Relaxed structures from a DFT study of one Y atom on free-standing pristine monolayer 1T-SnS2

They can include metastable forms and reference structures, such as a clean host or a free molecule. Learned potentials proposed many of the starting structures, and made any amorphous part.

A slab (S32Sn16Y, net moment 1 μB), relaxed in r2SCAN+rVV10:
49
Lattice="14.6204 0 0 -7.3102 12.6617 0 0 0 17" pbc="T T F"
S 8.241 8.839 6.514
S -4.45 12.187 6.51
S 6.276 12.208 6.537
S 0.888 2.622 6.635
S 4.586 2.648 6.585
S 8.206 2.643 6.561
S 11.89 2.647 6.587
S -0.907 5.795 6.582
S 2.727 5.812 6.588
S 6.392 5.785 6.584
S 10.049 5.797 6.579
S -2.781 8.986 6.625
S 0.926 8.964 6.583
S 4.565 8.991 6.632
S -0.909 12.144 6.581
S 2.736 12.12 6.587
Sn -6.392 11.079 7.574
Sn 6.414 1.595 8.046
Sn -2.742 4.75 8.04
Sn 8.222 4.727 8.044
Sn 4.564 4.751 8.043
Sn 0.912 11.078 8.04
Sn 2.775 1.627 8.08
Sn 10.032 1.594 8.05
Sn 13.667 1.63 8.089
Sn 0.911 4.762 8.069
Sn -0.903 7.907 8.063
Sn 2.727 7.908 8.066
Sn 6.374 7.863 8.081
Sn 10.068 7.858 8.068
Sn -2.687 11.091 8.069
Sn 4.51 11.088 8.09
S 4.585 0.516 9.536
S 8.205 0.528 9.518
S 11.893 0.526 9.548
S -0.946 3.728 9.534
S 2.77 3.737 9.534
S 6.401 3.688 9.515
S 10.045 3.708 9.518
S -2.75 6.815 9.524
S 4.539 6.814 9.533
S 0.929 6.855 9.545
S 8.248 6.855 9.535
S 2.692 10.029 9.534
S -0.879 10.053 9.525
S -4.262 9.84 9.746
S 0.887 0.876 9.767
S 6.093 9.873 9.77
Y -6.39 11.08 10.49

A slab (S32Sn16Y, net moment 1 μB), relaxed in r2SCAN+rVV10:
49
Lattice="14.6204 0 0 -7.3102 12.6617 0 0 0 17" pbc="T T F"
S 4.599 2.659 6.214
S 8.189 2.658 6.211
S 6.394 5.77 6.216
S 0.913 2.63 6.349
S 11.877 2.628 6.348
S 2.721 5.815 6.318
S 10.069 5.814 6.315
S -0.915 12.113 6.314
S 2.748 12.141 6.348
S -0.915 5.797 6.358
S -2.749 8.972 6.355
S 0.916 8.972 6.356
S 4.576 8.974 6.352
S 8.213 8.974 6.353
S -4.58 12.141 6.352
S 6.397 12.133 6.464
Sn 6.394 1.581 7.728
Sn 9.935 1.65 7.677
Sn 2.853 1.65 7.68
Sn 8.224 4.75 7.73
Sn 4.566 4.751 7.734
Sn 6.394 7.785 7.684
Sn -0.916 1.657 7.814
Sn -2.748 4.768 7.82
Sn 0.917 4.769 7.822
Sn -4.555 7.898 7.819
Sn -0.916 7.915 7.833
Sn 2.724 7.9 7.821
Sn -6.334 11.043 7.823
Sn 4.503 11.045 7.817
Sn -2.722 11.073 7.819
Sn 0.893 11.074 7.818
S 4.573 0.564 9.235
S 8.216 0.565 9.234
S 2.774 3.68 9.239
S 6.395 3.693 9.185
S 10.015 3.681 9.236
S 4.595 6.837 9.24
S 8.194 6.835 9.238
S -0.916 3.726 9.323
S -2.758 6.849 9.307
S 0.926 6.851 9.309
S -4.538 10.005 9.323
S -0.914 10.043 9.307
S 2.711 10.009 9.322
S 0.95 0.551 9.514
S 11.832 0.554 9.503
S 6.395 9.983 9.516
Y 6.387 12.142 10.789

A slab (S32Sn16Y, net moment 1 μB), relaxed in r2SCAN+rVV10:
49
Lattice="14.6204 0 0 -7.3102 12.6617 0 0 0 17" pbc="T T F"
S 1.055 2.698 6.512
S 11.809 2.698 6.51
S 6.432 11.973 6.538
S 4.623 2.627 6.587
S 8.24 2.626 6.586
S -0.879 5.743 6.623
S 2.786 5.786 6.579
S 6.431 5.766 6.559
S 10.078 5.786 6.578
S -2.708 8.965 6.588
S 0.951 8.965 6.587
S 4.588 8.955 6.587
S 8.275 8.956 6.587
S -4.554 12.101 6.639
S -0.879 12.098 6.596
S 2.797 12.1 6.636
Sn -0.878 1.568 7.573
Sn 6.432 1.559 8.049
Sn 4.623 4.739 8.044
Sn 8.24 4.739 8.043
Sn -4.532 7.894 8.043
Sn 2.775 7.894 8.041
Sn 6.432 7.872 8.047
Sn 2.832 1.571 8.083
Sn 10.032 1.571 8.08
Sn -2.745 4.771 8.065
Sn 0.987 4.771 8.066
Sn -0.879 7.908 8.067
Sn -6.34 11.003 8.092
Sn 4.583 11.004 8.091
Sn -2.694 11.051 8.078
Sn 0.938 11.052 8.075
S 4.656 0.511 9.54
S 8.208 0.51 9.538
S 2.77 3.698 9.536
S 6.432 3.684 9.516
S 10.093 3.698 9.534
S 4.595 6.825 9.517
S 8.268 6.824 9.517
S -2.748 6.852 9.525
S 0.992 6.853 9.525
S -4.519 9.959 9.539
S 2.761 9.96 9.537
S 6.432 10.017 9.548
S -0.878 10.021 9.553
S -0.88 4.032 9.743
S 1.233 0.316 9.77
S 11.631 0.317 9.769
Y -0.879 1.571 10.49

A slab (S32Sn16Y, net moment 1 μB), relaxed in r2SCAN+rVV10:
49
Lattice="14.6204 0 0 -7.3102 12.6617 0 0 0 17" pbc="T T F"
S 11.552 2.746 6.429
S 1.233 2.752 6.427
S -0.914 5.789 6.747
S 2.874 5.955 6.842
S 9.913 5.955 6.843
S 4.591 2.625 6.926
S 8.196 2.626 6.926
S 6.395 5.904 6.971
S -2.799 8.98 7.013
S 0.968 8.981 7.013
S -0.917 12.077 6.977
Sn -0.916 2.112 7.103
S -4.664 12.031 7.208
S 2.832 12.034 7.206
S 4.566 9.175 7.262
S 8.224 9.175 7.265
S 6.396 12.449 7.718
Sn 1.033 4.817 8.101
Sn 11.756 4.817 8.102
Sn 6.394 1.579 8.357
Sn 4.602 4.756 8.38
Sn 8.187 4.756 8.38
Sn -0.916 7.881 8.383
Sn 2.864 1.537 8.55
Sn 9.924 1.538 8.549
Sn 2.73 7.893 8.512
Sn 10.06 7.892 8.513
Sn -2.681 11.043 8.54
Sn 0.85 11.044 8.539
Sn 6.395 7.891 8.606
Sn -6.166 11.006 8.999
Sn 4.336 11.007 8.994
S -0.914 3.271 9.33
S 2.671 3.748 9.776
S 10.114 3.747 9.777
S -2.697 6.694 9.806
S 0.866 6.692 9.804
S 4.723 0.553 9.943
S 8.066 0.554 9.943
S 6.394 3.688 9.851
S 4.462 6.765 9.985
S 8.327 6.764 9.986
S -0.916 9.928 9.981
Y 13.707 0.768 10.243
S -4.353 9.802 10.172
S 2.524 9.804 10.171
S 6.394 10.389 10.384
S 1.573 0.307 10.572
S 11.218 0.31 10.567

A slab (S32Sn16Y, net moment 1 μB), relaxed in r2SCAN+rVV10:
49
Lattice="14.6204 0 0 -7.3102 12.6617 0 0 0 17" pbc="T T F"
Sn -0.908 1.645 6.2
S 6.393 5.788 7.628
S -2.744 8.975 7.647
S 0.911 8.975 7.645
S 4.567 2.625 7.675
S 8.219 2.624 7.674
S -0.918 5.769 7.691
S 2.712 5.79 7.671
S 10.079 5.791 7.671
S 4.543 9.005 7.659
S 8.245 9.008 7.661
S -4.569 12.109 7.691
S -0.917 12.124 7.654
S 2.73 12.108 7.688
S 0.892 2.624 7.778
S 11.9 2.622 7.776
S 6.395 12.174 7.761
Sn 6.394 1.583 9.116
Sn 4.573 4.75 9.111
Sn 8.215 4.751 9.109
Sn -4.571 7.917 9.106
Sn -0.916 7.936 9.131
Sn 2.74 7.916 9.104
Sn 6.394 7.916 9.1
Sn -2.721 11.064 9.135
Sn 0.888 11.062 9.132
Sn 2.805 1.525 9.229
Sn 9.983 1.525 9.227
Sn -2.731 4.825 9.216
Sn 0.9 4.827 9.22
Sn -6.323 11.059 9.207
Sn 4.488 11.061 9.206
Y 13.705 1.581 9.707
S 4.651 0.505 10.629
S 8.138 0.502 10.626
S 2.73 3.715 10.595
S 6.393 3.699 10.579
S 10.064 3.715 10.593
S -2.777 6.919 10.616
S 0.946 6.922 10.618
S 4.557 6.855 10.569
S 8.232 6.857 10.569
S -4.526 9.97 10.616
S -0.914 10.033 10.61
S 2.693 9.97 10.614
S 6.397 10.063 10.58
S 1.142 0.374 10.799
S 11.647 0.377 10.8
S -0.917 3.981 10.79

A slab (S32Sn16Y, net moment 1 μB), relaxed in r2SCAN+rVV10:
49
Lattice="14.6204 0 0 -7.3102 12.6617 0 0 0 17" pbc="T T F"
S 4.549 8.841 6.509
S 2.616 12.186 6.516
S 6.515 12.206 6.54
S 0.898 2.647 6.592
S 4.582 2.645 6.565
S 8.202 2.648 6.589
S 11.898 2.624 6.639
S -0.928 5.793 6.584
S 2.741 5.795 6.579
S 6.396 5.782 6.584
S 10.062 5.811 6.589
S -2.758 8.966 6.581
S 0.947 8.992 6.624
S 8.223 8.996 6.633
S -4.569 12.12 6.59
S -0.921 12.143 6.583
Sn 4.562 11.078 7.574
Sn 0.91 4.75 8.044
Sn 4.567 4.728 8.044
Sn 8.225 4.751 8.046
Sn -2.744 11.078 8.042
Sn -0.88 1.629 8.096
Sn 2.757 1.594 8.055
Sn 6.376 1.595 8.053
Sn 10.012 1.628 8.086
Sn -2.744 4.763 8.071
Sn -4.558 7.909 8.067
Sn -0.93 7.908 8.061
Sn 2.72 7.86 8.065
Sn 6.415 7.863 8.078
Sn -6.341 11.088 8.092
Sn 0.854 11.092 8.071
S 4.584 0.524 9.523
S 8.203 0.51 9.542
S -0.888 3.731 9.538
S 2.746 3.711 9.521
S 6.387 3.692 9.517
S 10.02 3.741 9.538
S 0.918 6.816 9.524
S 8.248 6.814 9.533
S -2.76 6.853 9.546
S 4.542 6.854 9.534
S -4.524 10.03 9.535
S -0.953 10.051 9.526
S 0.898 0.519 9.553
S 2.427 9.843 9.746
S 11.9 0.872 9.774
S 6.703 9.872 9.77
Y 4.561 11.075 10.491

A slab (S32Sn16Y, net moment 1 μB), relaxed in r2SCAN+rVV10:
49
Lattice="14.6204 0 0 -7.3102 12.6617 0 0 0 17" pbc="T T F"
Sn 4.508 11.057 6.201
S 4.582 2.645 7.624
S -0.92 5.802 7.643
S -2.748 8.966 7.646
S 0.867 2.639 7.656
S 8.233 2.646 7.673
S 11.898 2.653 7.687
S 2.736 5.838 7.666
S 6.41 5.81 7.671
S 10.059 5.811 7.653
S 0.943 8.984 7.69
S 8.251 8.973 7.689
S -4.59 12.095 7.657
S -0.891 12.118 7.67
S 4.57 8.997 7.775
S 2.762 12.124 7.777
S 6.362 12.115 7.758
Sn 2.737 1.582 9.095
Sn 6.388 1.59 9.107
Sn 0.911 4.749 9.101
Sn 4.568 4.743 9.106
Sn -2.74 4.778 9.132
Sn 8.223 4.75 9.114
Sn -4.544 7.903 9.134
Sn -0.934 7.903 9.129
Sn -2.745 11.08 9.104
Sn -0.936 1.661 9.203
Sn 10.066 1.671 9.226
Sn 2.667 7.888 9.215
Sn 6.479 7.886 9.225
Sn -6.343 11.022 9.205
Sn 0.85 11.031 9.219
Y 4.57 11.082 9.707
S 0.877 0.514 10.578
S 4.575 0.524 10.566
S 8.208 0.512 10.592
S 2.736 3.703 10.564
S 6.39 3.691 10.576
S -0.889 3.76 10.611
S 10.028 3.778 10.626
S 0.877 6.8 10.614
S 8.286 6.799 10.627
S -2.751 6.856 10.61
S 4.541 6.861 10.591
S -4.499 10.012 10.615
S -0.987 10.024 10.616
S 11.895 0.807 10.796
S 2.492 9.88 10.788
S 6.641 9.9 10.799

A slab (S32Sn16Y, net moment 1 μB), relaxed in r2SCAN+rVV10:
49
Lattice="14.6204 0 0 -7.3102 12.6617 0 0 0 17" pbc="T T F"
Y -0.891 1.546 6.511
S 1.252 2.747 7.23
S 6.452 11.751 7.23
S 11.597 2.778 7.256
S 6.411 5.771 7.448
S 4.645 2.588 7.463
S 8.219 2.567 7.474
S -0.909 5.77 7.466
S 2.795 5.809 7.462
S 10.09 5.808 7.474
S -2.704 8.914 7.485
S 0.935 8.934 7.486
S 4.571 8.884 7.462
S 8.285 8.893 7.464
S -4.551 12.1 7.454
S -0.867 12.094 7.485
S 2.752 12.111 7.466
Sn 2.83 1.533 8.91
Sn 10.025 1.531 8.933
Sn 4.611 4.714 8.925
Sn 8.241 4.715 8.932
Sn -2.73 4.762 8.933
Sn 0.964 4.759 8.918
Sn 6.427 7.859 8.925
Sn -6.329 10.993 8.911
Sn 4.565 10.995 8.919
Sn 6.427 1.544 8.959
Sn -4.54 7.872 8.96
Sn -0.883 7.894 8.958
Sn 2.775 7.871 8.953
Sn -2.693 11.028 8.956
Sn 0.926 11.027 8.958
Sn -0.888 1.545 9.428
S 4.601 0.504 10.415
S 8.248 0.481 10.422
S 2.772 3.628 10.363
S 10.116 3.633 10.375
S 6.412 3.659 10.413
S -2.709 6.826 10.422
S 0.946 6.838 10.415
S 4.613 6.81 10.406
S 8.241 6.827 10.413
S -4.553 9.973 10.415
S -0.868 9.974 10.443
S 2.755 9.971 10.415
S 6.448 9.995 10.364
S 1.066 0.416 10.464
S 11.788 0.436 10.489
S -0.9 3.783 10.489

A slab (S32Sn16Y, net moment 1 μB), relaxed in r2SCAN+rVV10:
49
Lattice="14.6204 0 0 -7.3102 12.6617 0 0 0 17" pbc="T T F"
S 6.091 11.298 6.051
S 11.558 2.96 6.802
S 4.382 8.516 6.869
S 2.757 12.228 6.893
Y 13.253 0.97 6.953
S 8.059 2.664 7.062
S 6.341 5.725 7.144
S 0.84 8.882 7.135
S 8.23 8.946 7.089
S 10.01 5.906 7.164
S -2.745 8.996 7.214
S -0.915 12.152 7.208
S 2.632 5.617 7.299
S -0.893 5.765 7.333
S -4.363 12.375 7.338
S 4.464 2.602 7.404
S 0.675 2.356 7.862
Sn 4.541 10.719 7.937
Sn 9.979 1.679 8.307
Sn 8.105 11.175 8.438
Sn 6.383 7.84 8.505
Sn 0.901 11.056 8.547
Sn 8.195 4.778 8.606
Sn 11.796 4.847 8.605
Sn 2.682 7.827 8.591
Sn 9.98 7.999 8.647
Sn 6.439 1.58 8.707
Sn -0.959 7.948 8.693
Sn -2.739 11.065 8.739
Sn 4.56 4.72 8.766
Sn 0.916 4.856 9.023
Sn 2.913 1.505 9.126
S 12.25 0.523 9.428
S 6.087 9.953 9.782
S 2.845 10.097 9.801
S 8.444 0.552 9.981
S 10.091 3.596 9.98
Sn -0.43 1.821 10.072
S -2.814 6.912 10.128
S 4.567 6.869 10.074
S 8.161 6.88 10.081
S -0.868 10.034 10.139
S -4.687 10.083 10.073
S 6.484 3.682 10.164
S 4.822 0.466 10.346
S 0.914 7.068 10.261
S 2.834 3.684 10.401
S -1.104 4.017 10.641
S 1.325 0.541 10.949
